Relaxed structures from a DFT study of interstitial C at the perfect screw dislocation in Si (Fd-3m)

They can include metastable forms and reference structures, such as a clean host or a free molecule. Learned potentials proposed many of the starting structures, and made any amorphous part.

The defect in the dipole's cell (CSi576), relaxed in r2SCAN:
577
Lattice="20.3435 -18.8596 1.9249 19.8426 18.8596 -1.9245 0 0 15.3992" pbc="T T T"
Si 28.889 9.825 -0.939
Si 13.283 8.965 -0.708
Si 26.657 9.076 -0.726
Si 13.279 6.61 -0.637
Si 15.504 9.769 -0.564
Si 24.411 13.011 -0.568
Si 17.765 5.872 -0.47
Si 24.443 5.924 -0.533
Si 19.984 6.68 -0.456
Si 19.975 9.036 -0.497
Si 22.196 9.843 -0.534
Si 15.504 12.127 -0.536
Si 22.189 12.202 -0.481
Si 17.723 12.929 -0.447
Si 17.793 3.519 -0.33
Si 17.704 15.284 -0.313
Si 19.913 16.102 -0.286
Si 13.571 -0.452 0.047
Si 15.737 0.362 -0.036
Si 39.046 0.384 0.019
Si 19.844 18.454 -0.033
Si 5.591 0.443 0.087
Si 28.913 0.522 0.219
Si 24.657 -3.502 0.375
Si 13.505 -2.81 0.36
Si 5.482 2.787 0.364
Si 26.884 -2.697 0.501
Si 32.496 0.691 0.496
Si 34.5 3.507 0.468
Si 11.319 -3.697 0.65
Si 7.715 3.51 0.609
Si 11.306 -6.016 0.729
Si 7.71 5.885 0.699
Si 29.153 -6.654 0.81
Si 32.192 2.944 0.751
Si 30.013 6.69 0.881
Si 30.019 9.046 0.94
Si 9.926 6.656 1.039
Si 9.927 9.021 0.952
Si 9.054 -6.677 1.056
Si 31.367 -5.855 1.142
Si 31.353 -3.459 1.201
Si 27.752 3.693 1.239
Si 27.763 6.012 1.181
Si 12.161 9.774 1.166
Si 25.546 9.853 1.245
Si 12.204 2.677 1.345
Si 14.41 5.841 1.333
Si 25.544 12.218 1.308
Si 6.761 -2.662 1.385
Si 16.634 6.64 1.428
Si 23.326 6.706 1.402
Si 16.628 8.996 1.376
Si 23.32 9.064 1.374
Si 18.848 9.802 1.427
Si 14.382 12.926 1.369
Si 4.543 -3.486 1.507
Si 33.593 -2.748 1.48
Si 25.574 2.794 1.519
Si 14.426 3.484 1.483
Si 21.107 5.901 1.475
Si 18.841 12.157 1.471
Si 21.058 12.966 1.467
Si 10.285 -0.547 1.606
Si 18.919 2.732 1.627
Si 21.13 3.544 1.604
Si 21.03 15.32 1.611
Si 25.551 0.431 1.797
Si 16.786 -0.432 1.946
Si 23.373 -0.381 1.89
Si 2.191 0.415 1.915
Si 12.405 0.354 1.881
Si 18.994 0.382 1.89
Si 33.717 -0.43 2.032
Si 6.673 -0.338 2.033
Si 35.875 0.403 2.014
Si 19.146 -16.124 2.203
Si 21.359 -15.307 2.214
Si 21.287 -3.537 2.196
Si 16.835 -2.784 2.18
Si 23.5 -2.723 2.234
Si 21.344 -12.952 2.342
Si 19.093 -6.696 2.337
Si 21.312 -5.892 2.341
Si 14.622 -3.586 2.291
Si 35.672 2.738 2.32
Si 4.356 3.574 2.29
Si 16.884 -12.208 2.398
Si 23.563 -12.148 2.41
Si 16.877 -9.851 2.438
Si 23.566 -9.79 2.437
Si 19.1 -9.052 2.387
Si 14.634 -5.939 2.426
Si 14.655 -12.99 2.507
Si 25.796 -6.626 2.497
Si 28.054 -3.49 2.549
Si 10.153 -2.769 2.518
Si 12.413 -9.081 2.641
Si 25.787 -8.982 2.568
Si 12.417 -6.733 2.641
Si 28.034 -5.859 2.677
Si 8.81 2.868 2.655
Si 31.095 3.65 2.744
Si 28.849 0.573 2.78
Si 31.129 5.977 2.791
Si 8.707 0.562 2.935
Si 28.89 9.843 2.921
Si 7.933 -5.859 3.046
Si 11.058 5.849 3.031
Si 32.508 -6.728 3.068
Si 28.878 2.883 3.099
Si 13.278 8.996 3.14
Si 7.944 -3.491 3.163
Si 30.266 -2.757 3.177
Si 11.06 3.482 3.176
Si 13.284 6.633 3.213
Si 26.658 6.728 3.162
Si 26.66 9.083 3.153
Si 24.439 5.932 3.326
Si 19.973 9.029 3.35
Si 15.505 9.778 3.28
Si 22.193 9.836 3.313
Si 15.5 12.136 3.305
Si 24.408 13 3.272
Si 34.714 -3.57 3.406
Si 24.457 3.577 3.442
Si 17.76 5.861 3.374
Si 19.979 6.673 3.389
Si 22.188 12.194 3.366
Si 17.721 12.934 3.404
Si 3.395 -2.718 3.49
Si 15.565 2.695 3.465
Si 22.248 2.767 3.549
Si 17.783 3.506 3.513
Si 17.7 15.289 3.543
Si 36.936 -2.784 3.555
Si 19.91 16.105 3.572
Si 26.8 -0.33 3.684
Si 3.238 -0.379 3.831
Si 20.113 -0.402 3.839
Si 15.609 0.354 3.821
Si 22.307 0.415 3.8
Si 13.383 -0.458 3.929
Si 36.968 -0.436 3.872
Si 5.403 0.436 3.905
Si 32.53 0.391 3.94
Si 39.145 0.39 3.884
Si 19.868 18.453 3.872
Si 22.488 -16.094 4.112
Si 17.957 -3.565 4.12
Si 20.168 -2.753 4.091
Si 30.41 -0.543 4.114
Si 18.045 -15.324 4.168
Si 24.647 -3.482 4.22
Si 13.492 -2.801 4.209
Si 5.468 2.794 4.215
Si 18.017 -12.971 4.3
Si 24.685 -12.932 4.337
Si 20.235 -12.17 4.279
Si 20.226 -9.815 4.313
Si 22.449 -9.012 4.348
Si 15.76 -6.714 4.339
Si 22.445 -6.654 4.29
Si 17.979 -5.918 4.256
Si 26.869 -2.659 4.327
Si 34.53 3.511 4.303
Si 15.763 -9.068 4.38
Si 24.668 -5.846 4.378
Si 13.54 -12.204 4.481
Si 26.909 -12.151 4.502
Si 13.543 -9.858 4.526
Si 26.911 -9.796 4.508
Si 11.258 -3.52 4.465
Si 32.307 2.717 4.465
Si 7.654 3.683 4.495
Si 11.265 -5.893 4.566
Si 7.667 6.001 4.564
Si 29.141 -9.044 4.748
Si 29.151 -6.686 4.667
Si 29.996 6.723 4.762
Si 9.929 9.018 4.804
Si 30.008 9.069 4.809
Si 9.048 -6.656 4.915
Si 9.921 6.662 4.884
Si 31.404 -6.018 4.986
Si 31.419 -3.697 5.045
Si 27.791 5.906 5.045
Si 12.161 9.763 5.043
Si 27.789 3.531 5.132
Si 25.529 9.878 5.097
Si 6.769 -2.693 5.208
Si 12.212 2.647 5.222
Si 14.409 5.828 5.178
Si 16.63 8.987 5.216
Si 23.313 9.066 5.226
Si 25.53 12.231 5.163
Si 14.386 12.899 5.228
Si 4.549 -3.502 5.347
Si 14.433 3.466 5.336
Si 21.098 5.904 5.325
Si 16.634 6.63 5.274
Si 23.315 6.709 5.255
Si 18.85 9.799 5.274
Si 18.845 12.156 5.319
Si 21.064 12.967 5.316
Si 33.603 -2.808 5.35
Si 25.568 2.789 5.375
Si 8.684 0.53 5.457
Si 18.91 2.735 5.473
Si 21.12 3.55 5.452
Si 21.038 15.324 5.46
Si 25.685 0.441 5.622
Si 33.681 -0.453 5.743
Si 6.564 -0.371 5.742
Si 16.785 -0.433 5.748
Si 23.462 -0.373 5.734
Si 18.976 0.383 5.713
Si 2.218 0.414 5.831
Si 35.845 0.365 5.813
Si 12.301 0.323 5.875
Si 21.292 -3.529 6.049
Si 16.829 -2.782 6.021
Si 19.172 -16.119 6.054
Si 21.381 -15.309 6.064
Si 14.618 -3.588 6.136
Si 23.508 -2.715 6.09
Si 4.356 3.572 6.149
Si 21.357 -12.954 6.193
Si 16.889 -12.201 6.249
Si 19.104 -9.046 6.239
Si 19.097 -6.69 6.191
Si 21.317 -5.885 6.193
Si 35.681 2.706 6.151
Si 23.575 -12.153 6.261
Si 16.882 -9.845 6.29
Si 23.567 -9.798 6.287
Si 25.788 -6.655 6.34
Si 14.634 -5.94 6.268
Si 14.666 -12.993 6.36
Si 25.794 -9.017 6.411
Si 12.409 -6.715 6.447
Si 28.009 -3.505 6.368
Si 8.816 2.752 6.363
Si 12.406 -9.069 6.471
Si 28.012 -5.872 6.519
Si 10.163 -2.879 6.512
Si 31.12 3.5 6.491
Si 30.358 -0.576 6.634
Si 31.133 5.87 6.594
Si 10.266 -0.574 6.784
Si 28.881 9.844 6.781
Si 7.916 -5.855 6.908
Si 30.257 -2.89 6.882
Si 11.039 5.839 6.876
Si 32.509 -6.747 6.966
Si 7.915 -3.491 7.043
Si 11.026 3.473 7
Si 26.646 6.736 6.971
Si 13.284 8.952 6.988
Si 26.651 9.084 6.979
Si 28.9 2.776 7.063
Si 13.278 6.6 7.06
Si 15.509 9.746 7.125
Si 15.513 12.096 7.146
Si 24.411 13.01 7.135
Si 17.764 5.873 7.229
Si 24.435 5.929 7.17
Si 19.983 6.678 7.245
Si 19.974 9.035 7.203
Si 22.195 9.842 7.167
Si 22.189 12.2 7.22
Si 34.717 -3.607 7.268
Si 3.412 -2.721 7.336
Si 15.582 2.705 7.324
Si 24.445 3.573 7.295
Si 17.721 12.924 7.251
Si 36.923 -2.79 7.412
Si 22.236 2.766 7.394
Si 17.793 3.519 7.37
Si 17.698 15.281 7.39
Si 19.905 16.1 7.418
Si 32.38 0.323 7.57
Si 22.287 0.413 7.613
Si 3.369 -0.38 7.71
Si 13.573 -0.45 7.746
Si 20.082 -0.404 7.67
Si 26.646 -0.378 7.663
Si 36.884 -0.443 7.72
Si 15.74 0.364 7.664
Si 39.067 0.382 7.735
Si 19.817 18.449 7.698
Si 5.592 0.439 7.797
Si 20.157 -2.754 7.937
Si 28.755 0.546 7.92
Si 22.489 -16.092 7.979
Si 18.046 -15.336 8.013
Si 17.945 -3.563 7.967
Si 18.015 -12.982 8.146
Si 20.233 -12.178 8.125
Si 22.437 -6.666 8.14
Si 17.968 -5.919 8.106
Si 24.639 -3.51 8.07
Si 13.506 -2.807 8.062
Si 5.477 2.783 8.069
Si 34.518 3.469 8.128
Si 24.688 -12.933 8.198
Si 20.224 -9.824 8.162
Si 15.753 -9.076 8.23
Si 22.444 -9.022 8.196
Si 15.748 -6.72 8.191
Si 24.659 -5.868 8.224
Si 26.858 -2.703 8.197
Si 13.524 -12.217 8.321
Si 32.3 2.644 8.26
Si 7.711 3.504 8.311
Si 26.903 -12.135 8.401
Si 13.524 -9.854 8.371
Si 26.905 -9.786 8.386
Si 11.306 -6.011 8.434
Si 11.32 -3.693 8.352
Si 7.705 5.877 8.4
Si 29.14 -6.686 8.51
Si 29.141 -9.047 8.599
Si 30.014 6.674 8.584
Si 30.021 9.036 8.646
Si 9.921 6.642 8.74
Si 9.921 9.003 8.653
Si 9.051 -6.663 8.767
Si 31.362 -5.937 8.839
Si 31.359 -3.575 8.904
Si 27.749 3.69 8.945
Si 27.76 6.009 8.879
Si 12.158 9.74 8.869
Si 12.203 2.678 9.045
Si 14.409 5.842 9.035
Si 25.543 9.854 8.951
Si 25.543 12.218 9.011
Si 6.761 -2.662 9.088
Si 16.633 6.64 9.13
Si 23.323 6.707 9.107
Si 16.626 8.995 9.078
Si 23.317 9.064 9.077
Si 18.847 9.8 9.127
Si 14.387 12.855 9.051
Si 4.543 -3.487 9.21
Si 33.583 -2.834 9.185
Si 25.566 2.791 9.22
Si 14.425 3.485 9.184
Si 21.105 5.901 9.178
Si 18.838 12.155 9.172
Si 21.055 12.964 9.168
Si 10.286 -0.545 9.307
Si 18.917 2.733 9.33
Si 21.128 3.544 9.309
Si 21.026 15.318 9.311
Si 33.477 -0.491 9.47
Si 25.49 0.43 9.506
Si 16.787 -0.431 9.649
Si 23.329 -0.385 9.595
Si 35.688 0.341 9.637
Si 2.172 0.409 9.634
Si 12.408 0.355 9.581
Si 18.995 0.383 9.595
Si 6.676 -0.339 9.739
Si 19.155 -16.126 9.909
Si 21.365 -15.309 9.92
Si 21.277 -3.543 9.895
Si 16.836 -2.784 9.882
Si 23.486 -2.728 9.932
Si 21.343 -12.955 10.045
Si 19.089 -6.702 10.038
Si 21.307 -5.897 10.041
Si 14.622 -3.586 9.992
Si 35.642 2.687 10.001
Si 4.347 3.567 9.996
Si 16.878 -12.221 10.094
Si 23.561 -12.154 10.112
Si 16.874 -9.862 10.137
Si 23.561 -9.798 10.138
Si 19.096 -9.059 10.087
Si 14.634 -5.941 10.127
Si 14.654 -13.026 10.194
Si 25.782 -6.643 10.195
Si 28.021 -3.522 10.231
Si 10.154 -2.766 10.22
Si 12.413 -9.084 10.344
Si 25.779 -8.996 10.267
Si 12.418 -6.736 10.343
Si 31.158 3.47 10.314
Si 28.016 -5.885 10.371
Si 28.77 0.561 10.398
Si 8.81 2.867 10.357
Si 31.151 5.841 10.433
Si 8.711 0.563 10.638
Si 28.892 9.834 10.621
Si 11.057 5.847 10.735
Si 32.504 -6.775 10.772
Si 7.931 -5.854 10.754
Si 30.239 -2.833 10.818
Si 28.905 2.853 10.776
Si 7.945 -3.487 10.868
Si 11.059 3.482 10.878
Si 13.283 6.632 10.92
Si 26.663 6.718 10.866
Si 13.276 8.994 10.851
Si 26.663 9.075 10.854
Si 24.442 5.929 11.028
Si 15.504 9.774 10.987
Si 22.191 9.836 11.015
Si 15.497 12.129 11.014
Si 24.407 13 10.973
Si 34.726 -3.669 11.074
Si 24.46 3.573 11.148
Si 17.758 5.865 11.079
Si 19.978 6.673 11.092
Si 19.971 9.029 11.051
Si 22.186 12.194 11.067
Si 17.716 12.933 11.103
Si 3.392 -2.719 11.191
Si 15.565 2.697 11.167
Si 17.782 3.509 11.217
Si 17.691 15.289 11.238
Si 36.908 -2.802 11.252
Si 22.25 2.764 11.254
Si 19.901 16.104 11.269
Si 26.766 -0.347 11.367
Si 3.237 -0.38 11.536
Si 20.11 -0.404 11.549
Si 32.469 0.312 11.466
Si 15.61 0.355 11.524
Si 22.303 0.413 11.519
Si 19.821 18.454 11.546
Si 30.336 -0.608 11.62
Si 13.384 -0.458 11.63
Si 36.781 -0.455 11.56
Si 5.403 0.437 11.608
Si 39.011 0.366 11.581
Si 22.477 -16.101 11.823
Si 17.956 -3.57 11.822
Si 20.168 -2.756 11.794
Si 18.016 -15.355 11.866
Si 24.634 -3.494 11.914
Si 13.492 -2.802 11.91
Si 5.468 2.794 11.918
Si 17.999 -12.996 11.997
Si 24.678 -12.94 12.04
Si 20.22 -12.186 11.979
Si 20.217 -9.828 12.014
Si 22.44 -9.023 12.048
Si 15.757 -6.727 12.039
Si 22.437 -6.664 11.99
Si 17.975 -5.925 11.957
Si 26.851 -2.676 12.013
Si 34.494 3.47 11.987
Si 15.756 -9.084 12.078
Si 24.659 -5.857 12.077
Si 32.291 2.623 12.144
Si 13.534 -12.243 12.164
Si 26.902 -12.162 12.203
Si 13.538 -9.888 12.221
Si 26.901 -9.81 12.209
Si 11.259 -3.522 12.165
Si 7.654 3.684 12.197
Si 11.266 -5.896 12.266
Si 7.667 6.002 12.266
Si 29.13 -9.065 12.448
Si 29.131 -6.713 12.361
Si 30.022 6.656 12.42
Si 9.928 9.023 12.507
Si 30.019 9.02 12.485
Si 9.05 -6.662 12.616
Si 9.921 6.665 12.587
Si 31.38 -6.059 12.676
Si 31.378 -3.752 12.719
Si 27.808 5.88 12.74
Si 27.818 3.502 12.824
Si 12.157 9.779 12.751
Si 25.531 9.874 12.795
Si 6.769 -2.691 12.909
Si 12.213 2.648 12.923
Si 14.409 5.83 12.883
Si 16.627 8.995 12.927
Si 23.314 9.065 12.925
Si 25.531 12.228 12.862
Si 14.38 12.911 12.937
Si 4.549 -3.502 13.046
Si 33.592 -2.956 12.977
Si 14.433 3.467 13.038
Si 21.1 5.903 13.026
Si 16.632 6.636 12.98
Si 23.318 6.707 12.955
Si 18.849 9.801 12.976
Si 18.843 12.159 13.018
Si 21.062 12.969 13.015
Si 25.588 2.779 13.071
Si 8.689 0.532 13.157
Si 18.911 2.733 13.175
Si 21.122 3.548 13.154
Si 21.038 15.326 13.154
Si 33.481 -0.653 13.305
Si 25.72 0.434 13.335
Si 6.569 -0.369 13.441
Si 23.486 -0.376 13.444
Si 18.975 0.382 13.421
Si 16.784 -0.435 13.452
Si 2.187 0.414 13.517
Si 12.301 0.324 13.575
Si 35.636 0.303 13.554
Si 16.828 -2.785 13.722
Si 19.127 -16.141 13.763
Si 21.348 -15.327 13.77
Si 14.617 -3.593 13.836
Si 21.296 -3.533 13.751
Si 23.515 -2.719 13.793
Si 4.352 3.574 13.847
Si 21.339 -12.969 13.894
Si 16.871 -12.221 13.946
Si 19.096 -9.055 13.939
Si 19.094 -6.697 13.892
Si 21.315 -5.89 13.894
Si 35.593 2.667 13.868
Si 23.561 -12.164 13.962
Si 16.874 -9.861 13.989
Si 23.558 -9.808 13.987
Si 25.78 -6.665 14.04
Si 14.633 -5.947 13.966
Si 27.987 -3.521 14.05
Si 14.649 -13.027 14.054
Si 25.786 -9.026 14.112
Si 12.409 -6.728 14.143
Si 30.377 -0.601 14.077
Si 8.82 2.755 14.062
Si 12.407 -9.085 14.162
Si 28.002 -5.882 14.212
Si 10.163 -2.88 14.211
Si 31.124 3.484 14.18
Si 31.137 5.856 14.291
C 32.114 -0.157 14.423
Si 30.223 -2.879 14.533
Si 10.267 -0.575 14.484
Si 7.916 -5.857 14.605
Si 11.042 5.844 14.576
Si 32.498 -6.724 14.674
Si 7.915 -3.493 14.741
Si 11.029 3.477 14.7
Si 26.657 6.726 14.663
Si 28.919 2.763 14.777
Si 34.708 -3.592 14.961
Si 3.411 -2.72 15.032
Si 15.582 2.703 15.024
Si 24.458 3.568 14.988
Si 36.92 -2.791 15.111
Si 22.245 2.764 15.092
Si 22.304 0.41 15.317
Si 3.366 -0.376 15.388
Si 20.094 -0.405 15.372
Si 26.755 -0.366 15.368
Si 36.854 -0.44 15.399
Si 20.161 -2.755 15.638
Si 22.481 -16.093 15.675
Si 17.983 -15.37 15.724
Si 17.948 -3.564 15.667
Si 17.99 -13.005 15.846
Si 20.214 -12.193 15.825
Si 22.44 -6.666 15.841
Si 17.969 -5.919 15.805
Si 24.688 -12.929 15.897
Si 20.216 -9.833 15.861
Si 15.752 -9.078 15.927
Si 22.439 -9.025 15.896
Si 15.749 -6.721 15.889
Si 24.665 -5.863 15.925
Si 13.523 -12.223 16.017
Si 26.905 -12.126 16.101
Si 13.524 -9.859 16.068
Si 26.912 -9.774 16.086
Si 29.149 -9.023 16.299
